Relaxed structures: P42/mnm MgF2(100) on R-3m RbNdO2(10-14)

6 cells of MgF2(100) on 3 of RbNdO2(10-14), with [01-2] along [20-2-1]; the film is strained by +4.4% and −2.8% in the plane and −0.1% along its normal. The learned potential PET-MAD placed the film on the substrate, for up to three pairs of terminations. DFT then relaxed up to 6 Å on each side of the interface, with the rest of the substrate held and the rest of the film rigid, and the same atoms of each slab alone.

The interface (96 F, 48 Mg, 21 Nd, 42 O and 21 Rb atoms), relaxed in r2SCAN+rVV10:
228
Lattice="0 7.7528 0 -10.9017 0 0 0 0 50.4" pbc="T T F"
Rb -10.897 5.156 6.545
Rb -7.263 5.156 6.545
Rb -3.629 5.156 6.545
O -9.087 7.481 6.772
O -5.453 7.481 6.772
O -1.819 7.481 6.772
Nd -7.27 1.206 6.895
Nd -3.636 1.206 6.895
Nd -0.003 1.206 6.895
O -9.086 2.878 7.087
O -5.452 2.878 7.087
O -1.818 2.878 7.087
O -10.9 1.465 9.243
O -7.267 1.465 9.243
O -3.633 1.465 9.243
Nd -9.088 3.103 9.473
Nd -5.454 3.103 9.473
Nd -1.82 3.103 9.473
Rb -9.081 6.901 9.527
Rb -5.447 6.901 9.527
Rb -1.813 6.901 9.527
O -7.268 4.665 9.753
O -3.634 4.665 9.753
O 0 4.665 9.753
O -9.085 3.244 11.994
O -5.451 3.244 11.994
O -1.817 3.244 11.994
Rb -7.268 0.94 12.23
Rb -3.634 0.94 12.23
Rb 0 0.94 12.23
Nd -7.268 4.816 12.23
Nd -3.634 4.816 12.23
Nd 0 4.816 12.23
O -9.085 6.388 12.466
O -5.451 6.388 12.466
O -1.817 6.388 12.466
O -7.268 4.948 14.641
O -3.634 4.948 14.641
O 0 4.948 14.641
Rb -9.085 2.643 14.877
Rb -5.451 2.643 14.877
Rb -1.817 2.643 14.877
Nd -9.085 6.519 14.877
Nd -5.451 6.519 14.877
Nd -1.817 6.519 14.877
O -7.268 0.338 15.112
O -3.634 0.338 15.112
O 0 0.338 15.112
O -9.085 6.651 17.287
O -5.451 6.651 17.287
O -1.817 6.651 17.287
Nd -7.268 0.47 17.523
Nd -3.634 0.47 17.523
Nd 0 0.47 17.523
Rb -7.268 4.346 17.523
Rb -3.634 4.346 17.523
Rb 0 4.346 17.523
O -9.085 2.042 17.759
O -5.451 2.042 17.759
O -1.817 2.042 17.759
O -7.298 0.621 19.944
O -3.658 0.584 19.942
O -0.022 0.584 19.952
Nd -9.133 2.133 20.209
Nd -5.464 2.132 20.175
Nd -1.842 2.163 20.217
Rb -9.127 6.049 20.173
Rb -5.483 6.074 20.152
Rb -1.839 6.096 20.187
O -7.311 3.74 20.416
O -3.644 3.779 20.448
O -0.055 3.757 20.56
O -5.479 2.321 22.533
O -1.897 2.26 22.516
O -9.136 2.273 22.614
Nd -7.309 3.961 22.664
Nd -3.743 3.844 22.79
O -9.171 5.347 22.832
O -5.497 5.409 22.828
Nd -0.006 3.797 22.928
Rb -7.312 0.065 23.02
Rb -10.892 7.75 23.044
Rb -3.752 0.07 23.098
O -1.93 5.002 23.923
F -4.272 3.929 25.333
F -6.136 1.375 25.44
F -0.541 1.452 25.384
F -9.867 4.025 25.427
F -8.093 6.825 25.554
F -2.75 7.197 25.601
Mg -2.715 5.21 25.698
Mg -4.739 2.383 26.425
Mg -8.499 5.098 26.357
Mg -10.186 2.429 26.483
Mg -6.579 7.583 26.528
Mg -1.15 7.717 26.503
F -1.144 5.783 27.038
F -3.043 2.867 27.211
F -8.479 3.18 27.237
F -6.693 5.678 27.191
F -4.886 0.54 27.329
F -10.3 0.598 27.326
F -3.951 5.725 27.739
F -5.822 3.149 27.827
F -7.636 0.606 27.919
F -0.378 3.182 27.863
F -9.462 5.772 27.867
F -2.083 0.538 28.041
Mg -5.568 4.969 28.648
Mg -0.257 5.015 28.676
Mg -3.796 7.496 28.707
Mg -7.464 2.445 28.753
Mg -2.061 2.412 28.773
Mg -9.29 7.581 28.782
F -3.679 1.592 29.641
F -9.118 1.66 29.611
F -7.272 4.248 29.593
F -1.864 4.244 29.582
F -5.487 6.771 29.576
F -0.056 6.805 29.592
F -10.031 4.231 30.134
F -4.555 4.201 30.138
F -6.401 1.641 30.175
F -0.938 1.657 30.192
F -8.218 6.81 30.187
F -2.762 6.778 30.186
Mg -10.198 2.404 31.043
Mg -4.747 2.404 31.043
Mg -8.381 4.989 31.043
Mg -2.93 4.989 31.043
Mg -6.564 7.573 31.043
Mg -1.113 7.573 31.043
F -10.384 0.605 31.929
F -4.934 0.605 31.929
F -8.568 3.189 31.929
F -3.117 3.189 31.929
F -6.751 5.773 31.929
F -1.3 5.773 31.929
F -7.661 0.606 32.444
F -2.21 0.606 32.444
F -5.844 3.19 32.444
F -0.393 3.19 32.444
F -9.478 5.774 32.444
F -4.027 5.774 32.444
Mg -7.472 2.404 33.332
Mg -2.022 2.404 33.332
Mg -5.655 4.989 33.332
Mg -0.205 4.989 33.332
Mg -9.289 7.573 33.332
Mg -3.838 7.573 33.332
F -9.101 1.619 34.22
F -3.65 1.619 34.22
F -7.284 4.204 34.22
F -1.833 4.204 34.22
F -5.467 6.788 34.22
F -0.017 6.788 34.22
F -6.378 1.62 34.737
F -0.927 1.62 34.737
F -10.012 4.204 34.737
F -4.561 4.204 34.737
F -8.195 6.789 34.737
F -2.744 6.789 34.737
Mg -10.198 2.404 35.623
Mg -4.747 2.404 35.623
Mg -8.381 4.989 35.623
Mg -2.93 4.989 35.623
Mg -6.564 7.573 35.623
Mg -1.113 7.573 35.623
F -10.384 0.605 36.509
F -4.934 0.605 36.509
F -8.568 3.189 36.509
F -3.117 3.189 36.509
F -6.751 5.773 36.509
F -1.3 5.773 36.509
F -7.661 0.606 37.024
F -2.21 0.606 37.024
F -5.844 3.19 37.024
F -0.393 3.19 37.024
F -9.478 5.774 37.024
F -4.027 5.774 37.024
Mg -7.472 2.404 37.912
Mg -2.022 2.404 37.912
Mg -5.655 4.989 37.912
Mg -0.205 4.989 37.912
Mg -9.289 7.573 37.912
Mg -3.838 7.573 37.912
F -9.117 1.634 38.788
F -3.666 1.634 38.788
F -7.3 4.218 38.788
F -1.849 4.218 38.788
F -5.483 6.802 38.788
F -0.032 6.802 38.788
F -6.394 1.636 39.349
F -0.943 1.636 39.349
F -10.028 4.22 39.349
F -4.577 4.22 39.349
F -8.211 6.805 39.349
F -2.76 6.805 39.349
Mg -10.197 2.405 40.22
Mg -4.746 2.405 40.22
Mg -8.38 4.99 40.22
Mg -2.929 4.99 40.22
Mg -6.563 7.574 40.22
Mg -1.112 7.574 40.22
F -10.343 0.575 41.077
F -4.892 0.575 41.077
F -8.526 3.159 41.077
F -3.075 3.159 41.077
F -6.709 5.743 41.077
F -1.258 5.743 41.077
F -7.572 0.54 41.728
F -2.121 0.54 41.728
F -5.755 3.124 41.728
F -0.304 3.124 41.728
F -9.389 5.709 41.728
F -3.938 5.709 41.728
Mg -7.527 2.446 42.57
Mg -2.076 2.446 42.57
Mg -5.71 5.03 42.57
Mg -0.259 5.03 42.57
Mg -9.344 7.614 42.57
Mg -3.893 7.614 42.57
F -8.931 1.504 43.505
F -3.481 1.504 43.505
F -7.114 4.089 43.505
F -1.663 4.089 43.505
F -10.748 6.673 43.505
F -5.297 6.673 43.505

The strained slab of P42/mnm MgF2(100) alone (96 F and 48 Mg atoms), relaxed in r2SCAN+rVV10:
144
Lattice="0 7.7528 0 -10.9017 0 0 0 0 32" pbc="T T F"
F -6.37 1.567 6.987
F -0.919 1.567 6.987
F -10.004 4.151 6.987
F -4.553 4.151 6.987
F -8.187 6.736 6.987
F -2.736 6.736 6.987
Mg -10.407 2.503 7.907
Mg -4.957 2.503 7.907
Mg -8.591 5.087 7.907
Mg -3.14 5.087 7.907
Mg -6.774 7.672 7.907
Mg -1.323 7.672 7.907
F -10.451 0.598 8.751
F -5 0.598 8.751
F -8.634 3.182 8.751
F -3.183 3.182 8.751
F -6.817 5.766 8.751
F -1.367 5.766 8.751
F -7.771 0.63 9.4
F -2.32 0.63 9.4
F -5.954 3.215 9.4
F -0.503 3.215 9.4
F -9.588 5.799 9.4
F -4.137 5.799 9.4
Mg -7.623 2.46 10.251
Mg -2.172 2.46 10.251
Mg -5.806 5.044 10.251
Mg -0.355 5.044 10.251
Mg -9.44 7.629 10.251
Mg -3.989 7.629 10.251
F -9.271 1.691 11.126
F -3.82 1.691 11.126
F -7.454 4.275 11.126
F -2.003 4.275 11.126
F -5.637 6.86 11.126
F -0.186 6.86 11.126
F -6.545 1.69 11.689
F -1.094 1.69 11.689
F -10.179 4.275 11.688
F -4.728 4.275 11.689
F -8.362 6.859 11.689
F -2.911 6.859 11.689
Mg -10.352 2.461 12.566
Mg -4.901 2.461 12.566
Mg -8.535 5.045 12.566
Mg -3.084 5.045 12.566
Mg -6.718 7.63 12.566
Mg -1.267 7.63 12.566
F -10.539 0.661 13.451
F -5.088 0.661 13.451
F -8.722 3.246 13.451
F -3.271 3.246 13.451
F -6.905 5.83 13.451
F -1.454 5.83 13.451
F -7.815 0.662 13.967
F -2.365 0.662 13.967
F -5.998 3.247 13.967
F -0.548 3.247 13.967
F -9.632 5.831 13.967
F -4.181 5.831 13.967
Mg -7.627 2.461 14.855
Mg -2.176 2.461 14.855
Mg -5.81 5.045 14.855
Mg -0.359 5.045 14.855
Mg -9.444 7.629 14.855
Mg -3.993 7.629 14.855
F -9.256 1.676 15.743
F -3.805 1.676 15.743
F -7.439 4.26 15.743
F -1.988 4.26 15.743
F -5.622 6.845 15.743
F -0.171 6.845 15.743
F -6.532 1.677 16.259
F -1.081 1.677 16.259
F -10.166 4.261 16.259
F -4.715 4.261 16.259
F -8.349 6.845 16.259
F -2.898 6.845 16.259
Mg -10.352 2.461 17.145
Mg -4.901 2.461 17.145
Mg -8.535 5.045 17.145
Mg -3.084 5.045 17.145
Mg -6.718 7.63 17.145
Mg -1.267 7.63 17.145
F -10.539 0.661 18.031
F -5.088 0.661 18.031
F -8.722 3.246 18.031
F -3.271 3.246 18.031
F -6.905 5.83 18.031
F -1.454 5.83 18.031
F -7.815 0.662 18.547
F -2.365 0.662 18.547
F -5.998 3.247 18.547
F -0.548 3.247 18.547
F -9.632 5.831 18.547
F -4.181 5.831 18.547
Mg -7.627 2.461 19.435
Mg -2.176 2.461 19.435
Mg -5.81 5.045 19.435
Mg -0.359 5.045 19.435
Mg -9.444 7.629 19.435
Mg -3.993 7.629 19.435
F -9.271 1.69 20.311
F -3.82 1.69 20.311
F -7.454 4.275 20.311
F -2.004 4.275 20.311
F -5.638 6.859 20.311
F -0.187 6.859 20.311
F -6.549 1.693 20.872
F -1.098 1.693 20.872
F -10.182 4.277 20.872
F -4.732 4.277 20.872
F -8.366 6.861 20.872
F -2.915 6.861 20.872
Mg -10.351 2.462 21.743
Mg -4.9 2.462 21.743
Mg -8.534 5.046 21.743
Mg -3.083 5.046 21.743
Mg -6.717 7.63 21.743
Mg -1.266 7.63 21.743
F -10.497 0.631 22.599
F -5.046 0.631 22.599
F -8.68 3.216 22.599
F -3.229 3.216 22.599
F -6.863 5.8 22.599
F -1.412 5.8 22.599
F -7.726 0.597 23.251
F -2.276 0.597 23.251
F -5.91 3.181 23.251
F -0.459 3.181 23.251
F -9.543 5.765 23.251
F -4.093 5.765 23.251
Mg -7.681 2.502 24.092
Mg -2.231 2.502 24.092
Mg -5.865 5.087 24.092
Mg -0.414 5.087 24.092
Mg -9.498 7.671 24.092
Mg -4.048 7.671 24.092
F -9.086 1.561 25.028
F -3.635 1.561 25.028
F -7.269 4.145 25.028
F -1.818 4.145 25.028
F -5.452 6.73 25.028
F -0.001 6.73 25.028
